Relaxed point defects in Cu2Ga2TeSe3 (C2)

Each is one defect in a periodic cell, named by the atoms that it adds and removes. Nearby atoms may have rearranged, and its site needn't be the most stable one. Unless it was free, the lattice is the bulk crystal's, which may come from another functional.

One Se vacancy (Cu16Ga16Se23Te8), relaxed in r2SCAN+rVV10:
63
Lattice="-5.039 0 10.2176 2.5195 -11.3607 -5.1088 17.6272 -22.7215 -10.2459" pbc="T T T"
Ga 17.243 -30.633 -12.404
Cu 13.338 -25.535 -10.873
Te 17.606 -32.49 -10.452
Cu 15.659 -28.397 -9.616
Cu 15.675 -22.666 -9.519
Se 13.873 -26.917 -8.951
Se 13.91 -21.135 -8.934
Ga 12.022 -22.536 -8.248
Se 10.073 -21.174 -7.677
Ga 14.458 -25.507 -7.052
Ga 8.213 -16.886 -7.085
Ga 14.482 -31.12 -7.035
Se 12.594 -24.065 -6.393
Se 12.56 -18.357 -6.434
Se 6.208 -15.647 -6.394
Cu 10.828 -25.606 -5.759
Cu 10.816 -19.887 -5.779
Te 8.841 -18.453 -5.077
Te 8.801 -12.771 -5.112
Te 15.001 -27.11 -4.999
Cu 13.174 -22.658 -4.518
Cu 6.799 -14.246 -4.487
Se 11.419 -27.008 -3.852
Se 5.033 -12.704 -3.853
Se 11.362 -21.205 -3.818
Cu 13.319 -28.88 -3.715
Ga 3.17 -14.146 -3.194
Ga 9.468 -22.599 -3.128
Ga 9.482 -16.935 -3.049
Ga 2.904 -7.912 -2.951
Se 7.554 -21.191 -2.569
Se 7.554 -15.515 -2.569
Ga 5.625 -16.935 -2.088
Ga 11.969 -25.433 -2.037
Ga 5.605 -11.175 -1.998
Cu 1.788 -6.159 -1.422
Se 3.754 -15.557 -1.295
Se 3.717 -9.774 -1.312
Se 10.111 -24.054 -1.249
Se 10.108 -18.369 -1.129
Cu 8.288 -19.897 -0.687
Cu 1.953 -11.306 -0.726
Te 6.266 -18.453 -0.06
Te 0.106 -4.388 -0.138
Te 6.306 -12.771 -0.025
Cu 4.289 -14.174 0.627
Cu 4.3 -8.536 0.659
Se 2.48 -7.008 1.101
Se 2.478 -12.693 1.221
Ga 6.895 -16.886 1.948
Ga 0.625 -8.398 1.898
Ga 0.619 -14.073 2.009
Se 5.034 -15.44 2.54
Se -1.26 -6.981 2.554
Se -1.26 -1.394 2.554
Ga 3.12 -11.238 3.099
Se 1.226 -9.845 3.789
Cu -0.586 -11.297 4.489
Cu -0.551 -5.675 4.479
Te -2.498 -9.768 5.314
Cu 1.773 -8.526 5.751
Se 0.028 -6.997 6.406
Se -3.779 -1.234 7.663
